Relaxed surfaces of CuCdAlTe3 (C2221)

Miller indices refer to the conventional cell with roughly a = 18.4 Å, b = 6.2 Å, c = 6.2 Å. A slab's termination, or an adsorbate's site, needn't be the most stable one. Unless it was free, the lattice is the bulk crystal's, which may come from another functional.

A (011) slab (10 Al, 10 Cd, 10 Cu and 30 Te atoms), relaxed in r2SCAN+rVV10:
60
Lattice="8.7017 0 0 0 18.6368 0 0 0 23.1578" pbc="T T F"
Te 4.344 2.745 6.851
Te 8.534 9.336 6.863
Te 8.676 15.754 6.914
Te 4.316 15.803 6.997
Te 4.238 9.292 7.235
Te 0.003 2.866 7.261
Cd 6.348 4.248 7.844
Cd 2.344 4.267 7.822
Cu 6.474 10.399 7.842
Cu 2.103 16.803 7.812
Al 6.531 16.834 7.813
Al 1.905 10.253 7.98
Cu 4.316 1.717 9.208
Cu 0.14 8.272 9.168
Cd 8.663 14.181 9.242
Te 6.684 6.57 9.317
Cd 4.277 14.13 9.25
Te 2.228 0.11 9.42
Te 2.152 6.543 9.39
Al 4.418 7.906 9.435
Te 6.484 12.376 9.392
Te 6.432 0.142 9.522
Al 0.003 1.534 9.486
Te 2.088 12.353 9.473
Te 4.361 3.026 11.462
Te 8.693 9.409 11.514
Cd 2.152 4.766 11.579
Cd 6.503 4.882 11.579
Te 4.312 9.409 11.644
Cu 2.152 10.862 11.579
Al 6.503 10.947 11.579
Te 4.339 15.773 11.57
Te 8.667 15.773 11.588
Al 2.152 17.249 11.579
Cu 6.503 17.215 11.579
Te 8.645 3.026 11.696
Te 6.574 0.142 13.636
Te 2.076 0.11 13.738
Al 4.301 1.534 13.671
Al 8.588 7.906 13.723
Te 2.216 12.353 13.685
Te 2.152 6.543 13.767
Te 6.321 6.57 13.841
Te 6.521 12.376 13.766
Cu 8.689 1.717 13.95
Cd 0.027 14.13 13.908
Cd 4.342 14.181 13.916
Cu 4.163 8.272 13.99
Al 2.398 10.253 15.178
Cd 6.658 4.248 15.313
Cd 1.96 4.267 15.336
Cu 6.532 10.399 15.315
Cu 2.201 16.803 15.346
Al 6.475 16.834 15.345
Te 4.301 2.866 15.897
Te 0.066 9.292 15.923
Te 4.329 15.754 16.244
Te 8.69 15.803 16.161
Te 8.661 2.745 16.307
Te 4.471 9.336 16.294

A (301) slab (10 Al, 10 Cd, 10 Cu and 30 Te atoms), relaxed in r2SCAN+rVV10:
60
Lattice="6.1641 0 0 0 26.2076 0 0 0 23.4216" pbc="T T F"
Te 4.782 1.096 6.74
Te 4.733 14.369 7.137
Te 4.455 22.639 7.147
Te 4.596 5.427 7.17
Te 4.378 9.617 7.266
Te 4.605 18.527 7.322
Cu 5.695 3.224 7.732
Cd 5.848 25.022 7.733
Cd 5.776 11.849 7.939
Cu 5.666 7.552 7.979
Al 5.872 16.425 8.134
Al 5.66 20.716 8.241
Cd 3.349 1.097 9.091
Te 1.639 3.305 9.167
Al 3.192 5.461 9.291
Te 1.527 7.542 9.492
Cd 3.194 14.061 9.544
Cu 3.39 22.729 9.5
Te 1.814 24.854 9.521
Al 3.149 9.612 9.554
Te 1.744 16.509 9.649
Cu 3.279 18.644 9.574
Te 1.678 20.706 9.652
Te 1.614 11.784 9.792
Cd 0.076 3.125 11.427
Te 4.698 5.459 11.526
Cu 0.022 7.575 11.58
Al 0.197 24.95 11.566
Te 4.681 0.766 11.663
Te 4.726 9.716 11.711
Te 4.749 22.82 11.711
Cu 0.022 11.856 11.842
Te 4.681 18.666 11.758
Te 4.698 13.973 11.895
Al 0.197 20.689 11.855
Cd 0.076 16.307 11.995
Te 1.614 7.648 13.63
Cu 3.279 0.788 13.847
Te 1.744 2.923 13.773
Te 1.678 24.933 13.77
Cd 3.194 5.37 13.877
Al 3.149 9.82 13.868
Te 1.527 11.89 13.93
Te 1.814 20.786 13.9
Cu 3.39 22.91 13.922
Al 3.192 13.971 14.13
Te 1.639 16.127 14.254
Cd 3.349 18.335 14.33
Al 5.66 24.923 15.18
Al 5.872 3.007 15.287
Cu 5.666 11.879 15.442
Cd 5.776 7.583 15.483
Cu 5.695 16.208 15.69
Cd 5.848 20.617 15.688
Te 4.605 0.905 16.099
Te 4.378 9.814 16.155
Te 4.733 5.063 16.284
Te 4.596 14.005 16.251
Te 4.455 23.001 16.275
Te 4.782 18.336 16.681

A (310) slab (6 Al, 6 Cd, 6 Cu and 18 Te atoms), relaxed in r2SCAN+rVV10:
36
Lattice="6.1419 0 0 0 13.1272 0 0 0 25.6912" pbc="T T F"
Te 1.685 0.972 7.065
Te 1.527 9.803 7.126
Te 1.31 5.691 7.276
Al 2.707 11.875 7.934
Cd 2.699 3.43 7.969
Cu 2.607 7.727 8.072
Cd 0.074 1.137 9.393
Cu 0.247 9.745 9.354
Te 4.777 11.849 9.479
Al 0.091 5.632 9.56
Te 4.672 7.767 9.551
Te 4.721 3.464 9.825
Te 1.634 9.787 11.546
Al 3.17 7.654 11.728
Te 1.604 1.313 11.797
Te 1.604 5.507 11.757
Cd 3.19 12.122 11.817
Cu 3.121 3.407 11.867
Cu 0.05 5.481 13.824
Te 4.675 3.381 13.934
Te 4.675 7.574 13.894
Cd 0.119 9.893 13.874
Al 0.099 1.234 13.963
Te 4.705 12.228 14.145
Te 1.65 5.424 15.866
Te 1.601 1.12 16.14
Al 3.162 3.255 16.131
Te 1.706 10.166 16.212
Cd 3.145 7.751 16.298
Cu 3.318 12.27 16.337
Cu 5.678 1.161 17.619
Cd 5.77 5.458 17.722
Al 5.778 10.14 17.757
Te 4.381 3.197 18.415
Te 4.756 7.916 18.626
Te 4.598 12.212 18.565

A (210) slab (8 Al, 8 Cd, 8 Cu and 24 Te atoms), relaxed in r2SCAN+rVV10 with the first 18 atoms held:
48
Lattice="6.1419 0 0 0 22.3453 0 0 0 24.7375" pbc="T T F"
Te 1.539 15.71 10.731
Te 4.602 4.482 10.815
Cd 0 2.145 11.057
Cd 3.071 13.398 11.11
Te 1.532 11.062 11.352
Te 4.61 22.179 11.436
Al 3.071 8.998 11.895
Cu 0 20.142 11.876
Te 4.606 18.119 12.331
Te 1.535 6.897 12.406
Al 0 16.018 12.843
Cu 3.071 4.874 12.862
Te 1.539 2.837 13.302
Te 4.602 13.954 13.385
Cd 0 11.618 13.627
Cd 3.071 0.525 13.681
Te 1.532 20.534 13.923
Te 4.61 9.306 14.006
Te 4.554 21.518 7.277
Te 1.053 6.108 7.89
Te 4.365 17.357 7.926
Al 5.597 19.521 8.435
Te 1.43 1.597 8.659
Te 4.329 12.772 8.651
Cu 2.821 7.505 8.756
Cd 2.598 4.057 8.982
Cd 5.585 15.139 9.011
Al 3.031 21.971 9.308
Te 4.659 8.713 9.794
Cu 5.694 11.096 9.828
Te 1.586 19.761 9.897
Cu 3.167 17.71 10.19
Al 0.006 6.555 10.254
Cu 0.096 7.306 14.548
Al 3.077 18.461 14.484
Te 4.657 5.255 14.841
Cu 2.623 13.92 14.909
Te 1.588 16.303 14.943
Al 6.102 3.045 15.43
Cd 2.514 9.877 15.726
Cd 5.669 20.959 15.755
Cu 5.892 17.511 15.981
Te 4.501 1.073 16.078
Te 1.258 12.244 16.087
Al 2.526 5.495 16.302
Te 1.294 7.659 16.811
Te 4.124 18.908 16.847
Te 1.483 3.498 17.46

A (510) slab (8 Al, 8 Cd, 8 Cu and 24 Te atoms), relaxed in r2SCAN+rVV10:
48
Lattice="6.1419 0 0 0 18.0085 0 0 0 28.6508" pbc="T T F"
Te 0.99 4.852 7.684
Te 1.561 8.727 8.537
Cd 3.103 3.571 8.661
Cu 2.568 6.415 8.967
Te 1.702 12.957 9.431
Te 4.855 1.752 9.48
Al 2.719 10.597 9.764
Al 6.113 3.994 9.962
Te 4.625 6.17 10.443
Cu 0.214 8.162 10.65
Te 1.426 17.507 10.8
Cd 2.75 15.116 10.888
Te 4.788 10.197 11.254
Cu 3.151 1.35 11.423
Cd 0.092 12.572 11.74
Te 1.623 3.434 11.984
Al 3.115 5.552 12.525
Te 4.769 14.745 12.706
Te 1.578 7.666 12.801
Al 0.16 16.925 12.994
Te 4.642 0.902 13.524
Cd 3.154 9.871 13.547
Cu 0.064 2.901 13.994
Te 1.626 12.155 14.103
Te 4.697 4.947 14.548
Cu 3.135 14.202 14.656
Cd 0.083 7.232 15.103
Te 1.571 16.201 15.127
Al 3.231 0.178 15.657
Te 4.649 9.436 15.85
Te 1.698 2.358 15.945
Al 0.045 11.551 16.125
Te 4.694 13.668 16.667
Cd 3.163 4.53 16.911
Cu 0.08 15.752 17.228
Te 1.718 6.906 17.397
Cd 5.821 1.987 17.763
Te 4.497 17.605 17.85
Cu 3.285 8.941 18
Te 1.554 10.932 18.207
Al 3.042 13.108 18.689
Al 5.79 6.506 18.887
Te 4.773 4.146 19.22
Te 1.784 15.351 19.171
Cu 5.639 10.688 19.684
Cd 0.032 13.532 19.99
Te 4.632 8.375 20.114
Te 4.061 12.25 20.967

A (110) slab (4 Al, 4 Cd, 4 Cu and 12 Te atoms), relaxed in r2SCAN+rVV10:
24
Lattice="6.1419 0 0 0 9.8149 0 0 0 25.1826" pbc="T T F"
Te 1.103 6.592 6.942
Te 4.421 9.232 8.115
Cu 0.037 1.048 8.478
Cd 2.805 5.251 8.479
Te 1.925 2.466 9.033
Al 0.035 7.494 9.084
Al 3.147 0.409 10.183
Te 4.74 5.623 10.349
Cd 0.107 3.308 11.025
Te 1.53 8.358 11.139
Te 4.675 1.282 12.138
Cu 3.103 6.548 12.118
Te 1.604 4.661 13.045
Cu 0.032 9.211 13.065
Te 4.601 7.401 14.043
Cd 3.178 2.636 14.158
Te 1.669 0.321 14.833
Al 0.076 5.534 14.999
Te 4.996 3.478 16.15
Al 3.106 8.265 16.099
Cd 5.876 0.693 16.703
Cu 3.108 4.895 16.705
Te 1.35 6.526 17.067
Te 4.174 9.166 18.24

A (201) slab (4 Al, 4 Cd, 4 Cu and 12 Te atoms), relaxed in r2SCAN+rVV10 with the first 10 atoms held:
24
Lattice="6.1641 0 0 -3.082 11.1605 0 0 0 24.159" pbc="T T F"
Te 1.496 2.535 10.246
Al 3.082 4.608 10.719
Te 1.491 6.642 11.221
Cd 3.082 8.92 11.554
Te 4.673 0.122 11.841
Cu 0 2.181 12.318
Te 4.668 4.225 12.81
Cu 0 6.269 13.301
Te -1.491 8.328 13.779
Cd 0 10.69 14.065
Te 4.217 0.979 7.374
Te 4.318 4.815 8.425
Cu 3.035 11.101 8.423
Cu -0.505 2.605 8.701
Cd -0.438 6.938 9.283
Te -1.436 9.573 9.331
Al 3.184 0.54 9.697
Te 1.543 1.842 14.339
Al 3.107 3.917 14.981
Al 2.588 8.064 15.25
Te 1.341 5.858 15.485
Cd 5.659 1.457 16.141
Te 1.473 10.031 16.442
Te 4.342 3.572 17.17

A (310) slab (6 Al, 6 Cd, 6 Cu and 18 Te atoms), relaxed in r2SCAN+rVV10:
36
Lattice="6.1419 0 0 0 13.1272 0 0 0 25.5492" pbc="T T F"
Te 4.667 11.895 6.839
Te 4.487 3.462 7.16
Te 4.571 7.648 7.312
Cd 5.778 1.07 7.781
Cu 5.723 9.86 7.854
Al 5.708 5.467 8.124
Te 1.621 9.844 9.339
Cd 3.338 12.102 9.252
Cu 3.282 3.381 9.447
Al 3.085 7.696 9.477
Te 1.689 1.309 9.626
Te 1.671 5.435 9.629
Te 4.71 3.356 11.612
Cu 0.057 5.459 11.644
Te 4.668 7.556 11.584
Cd 0.038 9.93 11.644
Al 0.133 1.205 11.754
Te 4.64 12.262 11.787
Al 3.204 3.341 13.795
Te 1.569 5.411 13.762
Te 1.639 1.19 13.937
Cd 3.109 7.743 13.905
Cu 3.128 12.215 13.905
Te 1.597 10.118 13.966
Te 4.76 3.237 15.923
Te 4.742 12.239 15.921
Cu 0.211 1.165 16.102
Al 0.014 9.977 16.073
Te 4.692 7.829 16.211
Cd 0.267 5.571 16.297
Al 2.637 12.206 17.426
Cu 2.653 7.813 17.696
Cd 2.707 3.476 17.769
Te 1.5 10.026 18.237
Te 1.416 1.084 18.389
Te 1.596 5.778 18.71

A (100) slab (4 Al, 4 Cd, 4 Cu and 12 Te atoms), relaxed in r2SCAN+rVV10:
24
Lattice="6.1419 0 0 0 6.1641 0 0 0 32.9207" pbc="T T F"
Cd 3.071 0 8.766
Te 1.188 1.806 8.809
Te 4.954 4.358 8.809
Cu 3.071 3.082 10.203
Al 0 0 10.356
Te 4.553 1.58 11.795
Te 1.589 4.584 11.795
Cu 0 3.082 13.196
Al 3.071 0 13.303
Te 1.504 1.589 14.693
Te 4.638 4.575 14.693
Cd 0 0 16.443
Cd 3.071 3.082 16.477
Te 4.575 1.493 18.228
Te 1.567 4.671 18.228
Al 0 3.082 19.617
Cu 3.071 0 19.724
Te 1.482 1.502 21.126
Te 4.66 4.662 21.126
Al 3.071 3.082 22.565
Cu 0 0 22.718
Te 4.259 1.276 24.111
Te 1.883 4.888 24.111
Cd 0 3.082 24.154

A (001) slab (8 Al, 8 Cd, 8 Cu and 24 Te atoms), relaxed in r2SCAN+rVV10:
48
Lattice="6.1641 0 0 0 18.6368 0 0 0 26.6638" pbc="T T F"
Te 1.769 2.652 8.434
Cd 6.13 4.545 8.385
Te 1.913 15.633 8.469
Te 4.489 0.177 8.576
Te 4.359 12.424 8.579
Te 4.469 6.595 8.75
Te 1.509 9.327 8.883
Cu 0.38 17.516 8.85
Cd 6.081 14.299 9.839
Al 5.923 10.943 9.909
Cu 0.165 1.28 9.993
Al 3.166 17.22 10.119
Cd 3.053 4.433 10.164
Cu 3.309 10.792 10.297
Al 0.078 7.714 10.365
Te 4.83 2.811 11.716
Te 1.387 12.19 11.734
Te 1.534 18.597 11.745
Te 4.717 15.801 11.766
Te 1.608 6.215 11.866
Te 4.608 9.241 11.9
Al 3.113 1.467 13.177
Cd 3.251 13.999 13.242
Cu 0.153 17.101 13.273
Cd 5.995 4.68 13.421
Cu 2.929 7.782 13.391
Al 6.133 10.786 13.487
Te 1.474 15.534 14.798
Te 4.638 18.559 14.764
Te 1.695 2.872 14.93
Te 4.53 6.482 14.897
Te 1.548 9.278 14.919
Te 4.416 12.129 14.948
Al 3.004 17.032 16.299
Cu 5.937 1.473 16.367
Al 6.08 7.901 16.545
Cd 0.029 13.751 16.499
Cu 2.917 10.598 16.67
Al 3.323 1.625 16.755
Cd 3.165 4.98 16.825
Te 1.573 0.009 17.781
Cu 2.702 8.198 17.814
Te 4.777 15.913 17.914
Te 4.887 3.105 18.085
Te 4.758 9.495 18.087
Te 1.169 6.315 18.194
Te 1.313 11.97 18.229
Cd 3.117 13.863 18.278

A (010) slab (8 Al, 8 Cd, 8 Cu and 24 Te atoms), relaxed in r2SCAN+rVV10:
48
Lattice="6.1419 0 0 0 18.6368 0 0 0 26.7082" pbc="T T F"
Cd 3.021 4.787 8.438
Te 1.053 15.473 8.548
Te 4.77 6.722 8.588
Te 1.333 9.143 8.583
Te 1.382 2.717 8.652
Te 4.738 12.247 8.705
Cu 2.861 17.078 8.664
Te 4.651 0.097 8.751
Al 2.872 10.793 9.628
Cd 3.234 14.285 9.909
Cu 3.192 8.237 10.142
Cd 6.061 4.777 10.163
Cu 0.29 10.866 10.226
Al 3.036 1.476 10.33
Al 0.017 17.15 10.277
Te 1.704 6.481 11.659
Te 4.598 3 11.841
Te 4.769 9.433 11.805
Te 1.787 12.331 11.778
Te 4.542 15.794 11.873
Te 1.518 18.618 11.903
Cu 6.082 1.464 13.286
Al 0.143 7.792 13.279
Cd 6.021 13.948 13.317
Cd 2.95 4.689 13.391
Al 3.214 10.845 13.429
Cu 3.011 17.173 13.422
Te 4.589 0.019 14.805
Te 1.471 2.842 14.835
Te 4.858 6.306 14.93
Te 1.698 9.204 14.904
Te 1.527 15.637 14.867
Te 4.774 12.156 15.049
Al 3.088 1.487 16.431
Al 6.107 17.161 16.378
Cu 3.361 7.77 16.482
Cd 2.99 13.86 16.545
Cu 0.121 10.4 16.566
Cd 0.163 4.352 16.8
Al 5.943 7.844 17.08
Cu 5.932 1.558 18.044
Te 1.667 6.39 18.003
Te 1.58 18.539 17.957
Te 4.404 9.494 18.125
Te 1.699 11.915 18.12
Te 4.453 15.92 18.056
Te 4.124 3.164 18.16
Cd 6.092 13.849 18.27

A (201) slab (8 Al, 8 Cd, 8 Cu and 24 Te atoms), relaxed in r2SCAN+rVV10 with the first 18 atoms held:
48
Lattice="11.5782 0 0 3.2817 11.8834 0 0 0 24.6364" pbc="T T F"
Te 7.646 2.736 10.73
Te 9.287 8.678 10.73
Cd 9.419 0.596 11.063
Cd 11.06 6.538 11.063
Te 0.515 1.405 11.349
Te 2.156 7.346 11.349
Cu 3.743 5.361 11.827
Cu 5.384 11.303 11.827
Te 4.471 0.317 12.318
Te 6.112 6.259 12.318
Cu 7.684 4.273 12.81
Cu 9.325 10.215 12.81
Te 10.065 5.162 13.287
Te 11.706 11.104 13.287
Cd 11.946 3.096 13.574
Cd 13.586 9.038 13.574
Te 2.987 4.023 13.907
Te 4.628 9.965 13.907
Te 2.743 7.247 7.061
Te 5.319 0.536 7.893
Te 6.922 6.439 7.92
Cu 4.484 5.904 8.207
Te 11.343 4.999 8.621
Te 12.998 10.96 8.676
Cu 6.746 11.08 8.675
Cd 8.618 4.547 8.922
Cd 10.315 10.48 8.894
Al 2.722 8.687 9.085
Te 3.782 3.912 9.678
Al 1.265 3.351 9.856
Te 5.166 9.685 9.866
Al 5.239 1.746 10.213
Al 6.864 7.696 10.181
Al 6.19 7.889 14.416
Al 4.561 1.928 14.461
Te 7.032 2.781 14.776
Al 10.443 7.223 14.78
Te 8.559 8.985 14.961
Al 8.613 0.653 15.542
Cd 1.41 0.156 15.746
Cd 3.047 6.085 15.703
Te 10.903 1.928 15.929
Cu 6.375 4.786 15.968
Te 12.551 7.883 16.054
Cu 8.989 11.054 16.429
Te 3.874 0.863 16.709
Te 5.481 6.9 16.742
Te 11.166 11.315 17.582
